Relaxed structures from a DFT study of Ga on As's site at the Ga core of the 30° Shockley partial in GaAs (F-43m)

They can include metastable forms and reference structures, such as a clean host or a free molecule. Learned potentials proposed many of the starting structures, and made any amorphous part.

The defect in the dipole's cell (As287Ga289, charge +2), relaxed in r2SCAN:
576
Lattice="21.4436 -19.6645 0.9696 20.3312 19.6645 -0.8532 0 0 16.0337" pbc="T T T"
As 12.496 9.4 -0.344
Ga 28.722 10.22 -0.292
As 17.192 6.137 -0.183
As 24.15 6.118 -0.16
Ga 19.512 6.943 -0.155
Ga 26.459 6.927 -0.216
As 19.484 9.398 -0.166
As 26.426 9.38 -0.217
Ga 14.826 10.217 -0.228
Ga 21.801 10.206 -0.164
As 14.852 12.681 -0.203
Ga 24.112 13.476 -0.157
Ga 17.258 3.685 -0.119
As 21.802 12.663 -0.127
Ga 17.183 13.487 -0.131
As 24.138 15.932 -0.079
As 17.266 15.945 -0.034
Ga 19.59 16.778 -0.018
As 12.968 -0.455 0.142
Ga 15.212 0.418 0.052
Ga 26.858 -2.879 0.242
Ga 12.986 -2.916 0.286
As 29.291 -6.953 0.41
Ga 10.728 -6.306 0.467
Ga 31.635 -6.13 0.521
As 10.756 -3.896 0.474
As 31.685 -3.64 0.452
As 8.39 -7.01 0.591
Ga 6.101 -2.9 0.715
Ga 34.051 -2.804 0.867
As 6.143 -0.427 0.858
Ga 3.907 0.445 0.967
As 41.235 -0.422 1.104
Ga 38.948 0.417 1.172
As 4.221 2.886 1.204
As 34.181 -0.361 1.281
Ga 6.584 3.688 1.267
As 6.638 6.144 1.373
Ga 34.493 3.759 1.511
As 34.527 6.197 1.542
Ga 8.983 6.927 1.563
Ga 11.331 10.24 1.635
As 11.428 2.811 1.685
As 32.198 2.989 1.67
As 13.689 6.131 1.731
Ga 29.911 6.988 1.664
As 29.89 9.428 1.688
As 9.583 -0.621 1.762
Ga 27.692 3.646 1.823
Ga 13.743 3.676 1.802
As 27.629 6.11 1.77
Ga 16.015 6.948 1.808
Ga 22.989 6.934 1.844
As 15.998 9.405 1.79
As 22.958 9.388 1.836
Ga 18.322 10.213 1.838
Ga 25.268 10.198 1.795
As 25.26 12.651 1.829
As 30.062 -0.424 1.94
As 25.387 2.844 1.894
As 18.43 2.86 1.909
Ga 20.743 3.672 1.914
As 20.676 6.125 1.857
As 18.337 12.672 1.877
Ga 20.656 13.486 1.889
As 23.221 -0.425 2.037
Ga 25.525 0.392 1.996
As 20.716 15.944 1.98
Ga 23.03 16.774 1.955
As 16.274 -0.411 2.113
Ga 11.765 0.398 2.076
Ga 18.573 0.411 2.066
As 18.735 -16.785 2.213
Ga 21.046 -15.953 2.175
As 21.042 -3.686 2.187
Ga 16.406 -2.865 2.216
Ga 23.358 -2.875 2.189
As 21.109 -13.499 2.256
Ga 16.501 -12.665 2.315
Ga 23.43 -12.684 2.265
As 16.502 -10.216 2.338
As 23.45 -10.228 2.294
Ga 18.811 -9.404 2.294
Ga 25.776 -9.419 2.338
As 18.786 -6.95 2.276
As 25.766 -6.962 2.311
Ga 21.099 -6.14 2.261
As 14.114 -3.703 2.306
As 28.052 -3.694 2.282
Ga 30.366 -2.829 2.347
Ga 14.153 -6.157 2.352
Ga 28.094 -6.152 2.386
Ga 9.556 -3.009 2.405
Ga 32.185 0.651 2.379
As 30.45 -10.263 2.494
Ga 11.875 -9.443 2.465
As 11.859 -7 2.493
As 32.799 -6.951 2.568
Ga 7.232 -6.203 2.61
As 7.25 -3.758 2.666
Ga 7.497 0.416 2.745
Ga 35.138 -6.156 2.765
As 35.202 -3.695 2.863
Ga 37.554 -2.891 2.942
As 2.839 -0.425 2.976
Ga 0.558 0.424 3.041
As 37.796 -0.435 3.154
Ga 35.511 0.368 3.257
As 7.798 2.828 3.26
As 35.621 2.857 3.464
Ga 10.172 3.589 3.612
As 10.164 6.073 3.601
Ga 33.379 6.994 3.563
Ga 31.089 3.845 3.682
As 31.052 6.259 3.675
Ga 12.492 6.931 3.71
As 12.493 9.405 3.669
Ga 28.736 10.22 3.712
As 28.846 2.854 3.826
As 17.186 6.131 3.829
As 24.159 6.12 3.842
Ga 26.467 6.938 3.78
As 19.485 9.397 3.845
As 26.432 9.391 3.784
Ga 14.824 10.22 3.783
Ga 21.803 10.208 3.845
As 14.844 12.683 3.818
As 14.925 2.86 3.851
As 21.918 2.853 3.925
Ga 17.252 3.675 3.895
Ga 24.223 3.666 3.895
Ga 19.508 6.94 3.856
As 21.813 12.667 3.883
Ga 17.175 13.488 3.884
Ga 24.128 13.483 3.852
As 24.184 15.944 3.929
As 26.629 -0.429 4.043
Ga 22.061 0.402 4.033
Ga 28.914 0.376 3.959
As 17.238 15.946 3.983
Ga 19.563 16.775 3.994
As 19.764 -0.416 4.058
Ga 15.055 0.415 4.09
As 22.188 -16.78 4.176
Ga 17.58 -15.959 4.23
Ga 24.517 -15.95 4.184
As 17.574 -3.687 4.215
As 24.528 -3.695 4.215
Ga 19.877 -2.868 4.181
As 12.732 -0.433 4.198
As 17.642 -13.501 4.304
As 24.587 -13.496 4.273
Ga 19.952 -12.681 4.267
Ga 26.92 -12.684 4.336
As 19.966 -10.224 4.296
Ga 22.284 -9.411 4.294
As 15.325 -6.961 4.341
As 22.265 -6.956 4.273
Ga 17.629 -6.14 4.281
Ga 24.587 -6.15 4.299
Ga 12.939 -2.882 4.299
Ga 26.848 -2.873 4.252
As 13.048 -10.237 4.439
As 26.952 -10.224 4.357
Ga 15.349 -9.41 4.353
As 29.297 -6.938 4.418
As 31.666 -3.592 4.401
Ga 29.287 -9.411 4.469
Ga 10.669 -6.141 4.484
Ga 31.628 -6.076 4.523
As 10.636 -3.662 4.497
As 8.382 -6.996 4.598
Ga 6.172 -2.903 4.719
As 6.42 -0.439 4.816
Ga 34.044 -2.846 4.864
Ga 4.097 0.418 4.938
Ga 32.252 0.646 4.862
As 41.158 -0.423 5.131
Ga 38.87 0.418 5.21
As 4.252 2.875 5.203
As 34.379 -0.431 5.282
Ga 6.6 3.68 5.261
As 6.649 6.14 5.37
Ga 34.512 3.754 5.481
As 34.536 6.194 5.546
As 32.23 2.972 5.633
Ga 8.988 6.934 5.564
Ga 11.325 10.262 5.642
As 11.386 2.789 5.717
As 13.672 6.125 5.748
Ga 29.905 7.005 5.704
As 29.889 9.441 5.709
Ga 13.721 3.659 5.822
Ga 27.667 3.693 5.805
As 27.616 6.143 5.784
Ga 16.005 6.941 5.819
Ga 22.995 6.931 5.849
As 15.99 9.402 5.801
As 22.959 9.385 5.844
Ga 18.317 10.21 5.847
Ga 25.27 10.189 5.804
As 25.257 12.641 5.843
As 30.234 -0.353 5.925
As 18.439 2.86 5.915
As 25.375 2.854 5.906
Ga 20.751 3.67 5.921
As 20.681 6.124 5.864
As 18.333 12.668 5.886
Ga 20.655 13.485 5.895
Ga 23.034 16.779 5.948
Ga 18.595 0.41 6.039
Ga 25.479 0.4 6.033
As 20.716 15.944 5.976
As 16.303 -0.417 6.061
As 23.188 -0.423 6.064
As 18.719 -16.784 6.224
Ga 21.034 -15.952 6.186
As 21.033 -3.687 6.2
Ga 16.411 -2.87 6.21
Ga 23.344 -2.874 6.197
As 21.105 -13.497 6.266
Ga 16.505 -12.664 6.32
Ga 23.425 -12.675 6.274
As 23.452 -10.219 6.302
Ga 18.812 -9.404 6.305
Ga 25.779 -9.407 6.348
As 18.785 -6.95 6.289
As 25.775 -6.948 6.318
Ga 14.16 -6.159 6.346
Ga 21.098 -6.141 6.271
As 14.118 -3.706 6.284
As 28.072 -3.661 6.281
Ga 30.399 -2.784 6.312
Ga 11.627 0.388 6.272
As 16.504 -10.214 6.35
Ga 11.875 -9.44 6.44
As 11.863 -7 6.435
Ga 28.105 -6.123 6.393
As 30.45 -10.256 6.5
As 32.783 -6.926 6.575
Ga 7.227 -6.216 6.628
Ga 9.524 -3.007 6.623
As 7.226 -3.775 6.713
Ga 35.123 -6.147 6.786
As 35.173 -3.688 6.892
As 2.877 -0.418 6.913
Ga 7.354 0.438 6.946
Ga 37.52 -2.878 6.961
Ga 0.589 0.423 6.992
As 37.709 -0.416 7.206
As 9.518 -0.614 7.253
Ga 35.411 0.443 7.342
As 7.76 2.856 7.289
As 35.602 2.902 7.48
Ga 10.15 3.609 7.634
As 10.154 6.088 7.611
Ga 33.373 7 7.565
Ga 31.091 3.73 7.669
As 31.072 6.181 7.673
Ga 12.481 6.952 7.723
As 12.479 9.435 7.684
Ga 28.723 10.221 7.726
As 28.809 2.904 7.813
As 17.194 6.137 7.835
Ga 26.458 6.932 7.803
As 26.426 9.384 7.802
Ga 14.818 10.226 7.795
As 14.833 12.688 7.832
Ga 28.984 0.47 7.872
As 14.948 2.857 7.855
As 21.914 2.851 7.94
Ga 17.261 3.685 7.899
Ga 24.22 3.668 7.909
As 24.151 6.12 7.857
Ga 19.514 6.942 7.862
As 19.485 9.397 7.853
Ga 21.802 10.205 7.853
As 21.803 12.662 7.892
Ga 17.169 13.491 7.891
Ga 24.114 13.473 7.86
As 24.139 15.929 7.939
As 26.694 -0.41 8.012
As 17.242 15.949 7.979
Ga 19.576 16.778 7.997
As 19.724 -0.414 8.079
Ga 15.214 0.418 8.071
Ga 22.028 0.398 8.056
As 22.196 -16.782 8.173
Ga 17.579 -15.955 8.244
Ga 24.525 -15.953 8.181
As 17.56 -3.682 8.228
As 24.528 -3.686 8.213
Ga 19.866 -2.866 8.193
Ga 26.847 -2.862 8.241
As 12.969 -0.454 8.159
As 17.641 -13.498 8.314
As 24.591 -13.498 8.272
Ga 19.952 -12.68 8.277
Ga 26.925 -12.692 8.337
As 19.969 -10.223 8.304
Ga 22.286 -9.409 8.302
As 22.269 -6.953 8.28
Ga 17.619 -6.137 8.291
Ga 24.59 -6.141 8.303
Ga 12.988 -2.915 8.304
As 13.028 -10.216 8.445
As 26.952 -10.228 8.362
Ga 15.338 -9.408 8.361
As 15.311 -6.956 8.352
As 29.293 -6.93 8.426
As 31.621 -3.562 8.398
Ga 29.283 -9.403 8.475
Ga 10.729 -6.304 8.485
Ga 31.616 -6.041 8.539
As 10.757 -3.895 8.492
As 8.391 -7.009 8.609
Ga 6.102 -2.901 8.732
Ga 33.986 -2.816 8.889
As 6.143 -0.427 8.874
Ga 3.907 0.445 8.983
As 41.23 -0.423 9.115
Ga 38.942 0.414 9.179
As 4.222 2.886 9.221
As 34.181 -0.371 9.305
Ga 6.584 3.69 9.284
As 6.638 6.147 9.389
Ga 34.492 3.758 9.513
As 34.528 6.197 9.552
Ga 8.983 6.936 9.579
As 11.428 2.813 9.701
As 32.198 2.988 9.683
As 13.687 6.138 9.744
Ga 29.912 6.992 9.684
As 29.892 9.431 9.708
Ga 11.307 10.302 9.666
As 9.584 -0.62 9.78
Ga 13.742 3.681 9.817
As 27.625 6.128 9.801
Ga 16.014 6.952 9.824
As 15.994 9.41 9.807
Ga 25.27 10.197 9.815
As 25.262 12.65 9.847
As 30.036 -0.382 9.891
As 18.433 2.859 9.926
As 25.385 2.852 9.918
Ga 20.746 3.671 9.933
Ga 27.685 3.671 9.854
As 20.678 6.124 9.875
Ga 22.991 6.934 9.863
As 22.959 9.388 9.854
Ga 18.319 10.216 9.854
As 18.332 12.675 9.894
Ga 20.653 13.487 9.905
Ga 25.524 0.399 10.01
As 20.709 15.945 9.993
Ga 23.026 16.774 9.97
As 16.277 -0.412 10.131
As 23.221 -0.421 10.059
Ga 11.766 0.4 10.093
Ga 18.576 0.41 10.084
As 18.733 -16.786 10.225
Ga 21.044 -15.955 10.19
As 21.043 -3.684 10.206
Ga 16.408 -2.866 10.234
Ga 23.358 -2.874 10.203
As 21.109 -13.5 10.271
Ga 16.501 -12.665 10.329
Ga 23.429 -12.683 10.28
As 23.449 -10.226 10.309
Ga 18.812 -9.403 10.31
As 25.765 -6.956 10.322
As 18.788 -6.95 10.292
Ga 21.101 -6.139 10.275
As 14.115 -3.702 10.323
As 28.054 -3.667 10.259
As 16.503 -10.215 10.354
Ga 25.775 -9.415 10.353
Ga 14.155 -6.157 10.369
Ga 28.089 -6.125 10.4
Ga 9.557 -3.009 10.423
Ga 30.372 -2.768 10.358
Ga 32.172 0.64 10.366
As 30.444 -10.251 10.51
Ga 11.876 -9.44 10.483
As 11.86 -6.998 10.511
As 32.741 -6.861 10.624
Ga 7.233 -6.202 10.627
As 7.251 -3.757 10.683
Ga 35.102 -6.126 10.795
Ga 7.497 0.417 10.761
As 35.154 -3.672 10.904
Ga 37.522 -2.885 10.959
As 2.835 -0.425 10.991
Ga 0.552 0.421 11.054
As 37.804 -0.434 11.167
Ga 35.53 0.393 11.259
As 7.797 2.829 11.277
As 35.626 2.875 11.468
Ga 10.171 3.591 11.627
As 10.163 6.076 11.615
Ga 33.381 6.989 11.577
Ga 31.094 3.837 11.696
As 31.054 6.252 11.693
Ga 12.489 6.94 11.72
As 12.487 9.418 11.676
Ga 28.736 10.22 11.731
As 28.852 2.844 11.847
As 17.187 6.13 11.844
Ga 26.466 6.939 11.81
As 26.432 9.392 11.809
Ga 14.818 10.23 11.799
As 14.834 12.694 11.831
Ga 28.93 0.356 11.936
As 14.926 2.858 11.864
As 21.918 2.853 11.946
Ga 17.251 3.675 11.911
Ga 24.222 3.667 11.917
As 24.159 6.122 11.865
Ga 19.508 6.94 11.872
As 19.485 9.397 11.859
Ga 21.803 10.209 11.862
As 21.813 12.668 11.897
Ga 17.166 13.493 11.899
Ga 24.128 13.485 11.868
As 24.182 15.946 11.943
As 17.228 15.953 11.995
Ga 19.557 16.776 12.007
As 19.766 -0.416 12.079
As 26.637 -0.427 12.058
Ga 15.055 0.413 12.104
Ga 22.062 0.401 12.053
As 22.184 -16.783 12.191
Ga 17.586 -15.952 12.242
Ga 24.512 -15.954 12.2
As 17.576 -3.688 12.234
As 24.535 -3.695 12.233
Ga 19.879 -2.869 12.2
Ga 26.859 -2.874 12.227
As 12.732 -0.434 12.215
As 17.644 -13.497 12.319
As 24.581 -13.502 12.289
Ga 19.954 -12.678 12.283
As 19.967 -10.222 12.312
Ga 22.284 -9.411 12.309
As 22.264 -6.955 12.289
Ga 24.587 -6.151 12.31
Ga 17.63 -6.141 12.298
Ga 31.717 -3.454 12.288
Ga 12.939 -2.883 12.316
Ga 26.912 -12.693 12.352
As 26.938 -10.236 12.372
Ga 15.349 -9.411 12.369
As 15.326 -6.962 12.358
As 29.274 -6.962 12.428
As 13.049 -10.241 12.455
Ga 29.268 -9.425 12.487
Ga 10.67 -6.141 12.502
As 10.636 -3.662 12.515
As 8.383 -6.996 12.617
Ga 31.533 -5.948 12.634
Ga 6.17 -2.902 12.734
As 6.418 -0.438 12.832
Ga 32.312 0.625 12.846
Ga 33.984 -2.761 12.955
Ga 4.094 0.418 12.954
As 41.158 -0.423 13.148
Ga 38.871 0.42 13.228
As 4.25 2.873 13.219
As 34.46 -0.378 13.314
Ga 6.598 3.677 13.278
As 6.647 6.137 13.385
Ga 34.514 3.746 13.496
As 32.231 2.95 13.646
As 34.535 6.188 13.562
Ga 8.987 6.928 13.582
As 11.385 2.789 13.732
Ga 29.906 6.998 13.721
As 29.889 9.435 13.727
Ga 11.328 10.248 13.663
Ga 13.721 3.655 13.833
Ga 27.678 3.664 13.829
As 13.674 6.119 13.754
As 27.622 6.123 13.808
Ga 16.005 6.94 13.831
As 15.992 9.4 13.81
Ga 25.268 10.192 13.823
As 30.302 -0.449 13.881
As 25.378 2.847 13.927
As 18.436 2.86 13.931
Ga 20.748 3.671 13.939
As 20.679 6.125 13.881
Ga 22.991 6.933 13.867
As 22.957 9.386 13.861
Ga 18.318 10.21 13.859
As 25.255 12.644 13.861
As 18.337 12.669 13.895
Ga 20.657 13.487 13.908
Ga 25.488 0.393 14.046
As 20.717 15.945 13.989
Ga 23.033 16.78 13.962
As 16.301 -0.418 14.077
As 23.195 -0.426 14.084
Ga 18.593 0.41 14.056
As 18.717 -16.781 14.24
Ga 21.032 -15.953 14.202
As 21.039 -3.687 14.22
Ga 16.409 -2.871 14.226
Ga 23.353 -2.877 14.213
As 21.102 -13.498 14.282
Ga 16.505 -12.666 14.337
Ga 23.422 -12.68 14.291
As 23.445 -10.224 14.319
Ga 18.812 -9.404 14.322
As 18.785 -6.951 14.307
As 25.757 -6.962 14.338
Ga 21.099 -6.141 14.288
As 14.117 -3.708 14.301
As 28.066 -3.702 14.286
Ga 11.626 0.388 14.288
As 16.503 -10.216 14.367
Ga 25.772 -9.42 14.365
Ga 14.159 -6.161 14.363
Ga 28.09 -6.172 14.404
As 30.449 -10.263 14.514
Ga 11.875 -9.445 14.457
As 11.862 -7.004 14.452
Ga 30.368 -2.858 14.525
As 32.784 -6.949 14.574
Ga 7.226 -6.215 14.645
Ga 9.523 -3.007 14.639
As 7.225 -3.774 14.729
Ga 35.114 -6.137 14.801
As 35.201 -3.673 14.902
As 2.876 -0.417 14.931
Ga 37.537 -2.874 14.99
Ga 0.588 0.424 15.011
Ga 7.352 0.437 14.962
As 37.723 -0.412 15.233
As 9.517 -0.614 15.269
As 7.759 2.854 15.305
Ga 35.44 0.485 15.376
As 35.611 2.929 15.51
As 10.155 6.082 15.628
Ga 33.373 6.991 15.583
Ga 10.149 3.605 15.651
Ga 31.098 3.713 15.68
As 31.071 6.167 15.688
Ga 12.49 6.93 15.735
As 28.837 2.83 15.822
Ga 29.02 0.364 15.899
As 14.946 2.856 15.87
Ga 24.219 3.665 15.925
As 26.705 -0.435 16.028
As 21.912 2.85 15.956
As 19.723 -0.414 16.096
Ga 22.027 0.398 16.071
As 22.194 -16.782 16.19
Ga 24.523 -15.954 16.198
As 17.559 -3.683 16.245
As 24.536 -3.698 16.235
Ga 19.866 -2.867 16.209
Ga 17.59 -15.944 16.264
As 17.644 -13.492 16.332
As 24.588 -13.501 16.289
Ga 19.955 -12.676 16.295
As 19.969 -10.222 16.323
Ga 22.285 -9.411 16.321
As 22.265 -6.956 16.3
Ga 24.586 -6.153 16.325
Ga 17.617 -6.138 16.308
Ga 26.923 -12.699 16.354
As 26.949 -10.236 16.38
Ga 15.336 -9.412 16.379
As 15.31 -6.959 16.369
As 13.027 -10.224 16.463
Ga 29.283 -9.426 16.493
